Relaxed surfaces of ZnCuSe2 (R3m)

Miller indices refer to the conventional cell with roughly a = 3.9 Å, c = 19.2 Å. A slab's termination, or an adsorbate's site, needn't be the most stable one. Unless it was free, the lattice is the bulk crystal's, which may come from another functional.

A (01-18) slab (5 Cu, 10 Se and 5 Zn atoms), relaxed in r2SCAN with the first 4 atoms held:
20
Lattice="3.9128 0 0 0 11.1055 0 0 0 22.0893" pbc="T T F"
Se 0 1.473 11.01
Cu 1.956 8.422 11.021
Zn 1.956 2.899 11.063
Se 0 7.076 11.08
Se 0 7.017 6.907
Se 0 1.406 7.006
Cu 1.956 2.425 7.618
Zn 1.956 8.128 7.628
Cu 0 0.168 8.971
Se 1.956 4.263 9.036
Zn 0 5.738 8.974
Se 1.956 9.914 9.199
Se 1.956 4.424 12.965
Se 1.956 9.84 12.993
Zn 0 0.195 13.122
Cu 0 5.818 13.12
Cu 1.956 2.683 14.454
Zn 1.956 8.011 14.519
Se 0 1.664 15.043
Se 0 6.908 15.237

A (01-18) slab with H added as an adsorbate (10 Cu, 1 H, 20 Se and 10 Zn atoms), relaxed in r2SCAN with the first 24 atoms held:
41
Lattice="7.8257 0 0 0 11.1055 0 0 0 22.0893" pbc="T T F"
Se 0 6.908 5.602
Se 3.913 6.908 5.602
Se 0 1.664 5.796
Se 3.913 1.664 5.796
Zn 1.956 8.011 6.32
Zn 5.869 8.011 6.32
Cu 1.956 2.683 6.385
Cu 5.869 2.683 6.385
Zn 0 0.195 7.717
Zn 3.913 0.195 7.717
Cu 0 5.818 7.72
Cu 3.913 5.818 7.72
Se 1.956 9.84 7.846
Se 5.869 9.84 7.846
Se 1.956 4.424 7.875
Se 5.869 4.424 7.875
Se 0 1.473 9.83
Se 3.913 1.473 9.83
Zn 1.956 2.899 9.776
Zn 5.869 2.899 9.776
Se 0 7.076 9.76
Se 3.913 7.076 9.76
Cu 1.956 8.422 9.818
Cu 5.869 8.422 9.818
Se 1.943 9.912 11.647
Se 5.883 9.912 11.647
Cu 0 0.129 11.814
Se 1.976 4.218 11.835
Se 5.85 4.218 11.835
Zn 3.913 5.711 11.841
Cu 3.913 0.201 11.874
Zn 0 5.669 11.855
Cu 2.379 2.358 13.203
Cu 5.447 2.358 13.203
Zn 1.953 8.112 13.201
Zn 5.873 8.112 13.201
Se 0 1.699 13.637
Se 0 6.994 13.91
Se 3.913 7.008 13.91
Se 3.913 0.925 14.114
H 0 0.694 14.717

A (01-18) slab with H added as an adsorbate (10 Cu, 1 H, 20 Se and 10 Zn atoms), relaxed in r2SCAN with the first 24 atoms held:
41
Lattice="7.8257 0 0 0 11.1055 0 0 0 22.0893" pbc="T T F"
Se 0 7.017 5.657
Se 3.913 7.017 5.657
Se 0 1.406 5.756
Se 3.913 1.406 5.756
Cu 1.956 2.425 6.368
Cu 5.869 2.425 6.368
Zn 1.956 8.128 6.378
Zn 5.869 8.128 6.378
Cu 0 0.168 7.721
Cu 3.913 0.168 7.721
Zn 0 5.738 7.724
Zn 3.913 5.738 7.724
Se 1.956 4.263 7.786
Se 5.869 4.263 7.786
Se 1.956 9.914 7.949
Se 5.869 9.914 7.949
Se 0 1.473 9.76
Se 3.913 1.473 9.76
Zn 1.956 2.899 9.813
Zn 5.869 2.899 9.813
Se 0 7.076 9.83
Se 3.913 7.076 9.83
Cu 1.956 8.422 9.771
Cu 5.869 8.422 9.771
Se 1.958 4.441 11.694
Se 5.868 4.441 11.694
Zn 0 0.114 11.778
Se 1.967 9.826 11.766
Se 5.859 9.826 11.766
Zn 3.913 0.209 11.897
Cu 0 5.792 11.888
Cu 3.913 5.832 11.891
Cu 2.297 2.708 13.188
Cu 5.529 2.708 13.188
Zn 1.956 7.996 13.284
Zn 5.869 7.996 13.284
Se 0 1.91 13.555
Se 0 6.892 14.002
Se 3.913 6.898 14.015
Se 3.913 1.332 14.052
H 0 1.029 14.735

A (01-18) slab with CO added as an adsorbate (1 C, 10 Cu, 1 O, 20 Se and 10 Zn atoms), relaxed in r2SCAN with the first 24 atoms held:
42
Lattice="7.8257 0 0 0 11.1055 0 0 0 22.0893" pbc="T T F"
Se 0 6.908 5.602
Se 3.913 6.908 5.602
Se 0 1.664 5.796
Se 3.913 1.664 5.796
Zn 1.956 8.011 6.32
Zn 5.869 8.011 6.32
Cu 1.956 2.683 6.385
Cu 5.869 2.683 6.385
Zn 0 0.195 7.717
Zn 3.913 0.195 7.717
Cu 0 5.818 7.72
Cu 3.913 5.818 7.72
Se 1.956 9.84 7.846
Se 5.869 9.84 7.846
Se 1.956 4.424 7.875
Se 5.869 4.424 7.875
Se 0 1.473 9.83
Se 3.913 1.473 9.83
Zn 1.956 2.899 9.776
Zn 5.869 2.899 9.776
Se 0 7.076 9.76
Se 3.913 7.076 9.76
Cu 1.956 8.422 9.818
Cu 5.869 8.422 9.818
Se 1.957 9.898 11.677
Se 5.869 9.892 11.661
Cu 0.006 0.146 11.837
Cu 3.907 0.146 11.837
Se 1.956 4.241 11.808
Se 5.869 4.266 11.789
Zn 0.024 5.72 11.842
Zn 3.889 5.719 11.842
Cu 5.869 2.41 13.211
Zn 1.959 8.099 13.229
Zn 5.866 8.091 13.207
Se 0.079 1.53 13.679
Se 3.834 1.529 13.679
Cu 1.957 2.968 13.843
Se 0 6.981 13.933
Se 3.913 6.975 13.937
C 1.955 3.969 15.413
O 1.954 4.5 16.412

A (01-18) slab with CO added as an adsorbate (1 C, 10 Cu, 1 O, 20 Se and 10 Zn atoms), relaxed in r2SCAN with the first 24 atoms held:
42
Lattice="7.8257 0 0 0 11.1055 0 0 0 22.0893" pbc="T T F"
Se 0 7.017 5.657
Se 3.913 7.017 5.657
Se 0 1.406 5.756
Se 3.913 1.406 5.756
Cu 1.956 2.425 6.368
Cu 5.869 2.425 6.368
Zn 1.956 8.128 6.378
Zn 5.869 8.128 6.378
Cu 0 0.168 7.721
Cu 3.913 0.168 7.721
Zn 0 5.738 7.724
Zn 3.913 5.738 7.724
Se 1.956 4.263 7.786
Se 5.869 4.263 7.786
Se 1.956 9.914 7.949
Se 5.869 9.914 7.949
Se 0 1.473 9.76
Se 3.913 1.473 9.76
Zn 1.956 2.899 9.813
Zn 5.869 2.899 9.813
Se 0 7.076 9.83
Se 3.913 7.076 9.83
Cu 1.956 8.422 9.771
Cu 5.869 8.422 9.771
Se 1.956 4.406 11.729
Se 5.869 4.397 11.73
Se 5.869 9.833 11.749
Se 1.956 9.862 11.748
Zn 3.931 0.195 11.856
Zn 7.808 0.195 11.856
Cu 3.927 5.79 11.851
Cu 7.812 5.79 11.851
Cu 1.956 2.636 13.219
Zn 1.956 8.025 13.254
Zn 5.869 7.992 13.26
Se 3.974 1.73 13.71
Se 7.765 1.73 13.71
Cu 5.869 3.155 13.75
Se 0.01 6.906 13.972
Se 3.903 6.906 13.972
C 5.869 4.155 15.346
O 5.869 4.604 16.383

A (01-18) slab (10 Cu, 20 Se and 10 Zn atoms), relaxed in r2SCAN with the first 24 atoms held:
40
Lattice="7.8257 0 0 0 11.1055 0 0 0 22.0893" pbc="T T F"
Se 0 6.908 5.602
Se 3.913 6.908 5.602
Se 0 1.664 5.796
Se 3.913 1.664 5.796
Zn 1.956 8.011 6.32
Zn 5.869 8.011 6.32
Cu 1.956 2.683 6.385
Cu 5.869 2.683 6.385
Zn 0 0.195 7.717
Zn 3.913 0.195 7.717
Cu 0 5.818 7.72
Cu 3.913 5.818 7.72
Se 1.956 9.84 7.846
Se 5.869 9.84 7.846
Se 1.956 4.424 7.875
Se 5.869 4.424 7.875
Se 0 1.473 9.83
Se 3.913 1.473 9.83
Zn 1.956 2.899 9.776
Zn 5.869 2.899 9.776
Se 0 7.076 9.76
Se 3.913 7.076 9.76
Cu 1.956 8.422 9.818
Cu 5.869 8.422 9.818
Se 1.947 9.922 11.638
Se 5.879 9.921 11.639
Se 1.958 4.256 11.807
Se 5.867 4.255 11.808
Cu 0 0.184 11.873
Cu 3.913 0.183 11.88
Zn 0 5.726 11.859
Zn 3.913 5.742 11.87
Cu 2.074 2.403 13.209
Cu 5.755 2.403 13.21
Zn 1.951 8.138 13.21
Zn 5.875 8.137 13.21
Se 0.002 1.535 13.741
Se 0.001 7.013 13.926
Se 3.913 7.031 13.927
Se 3.914 1.238 13.961
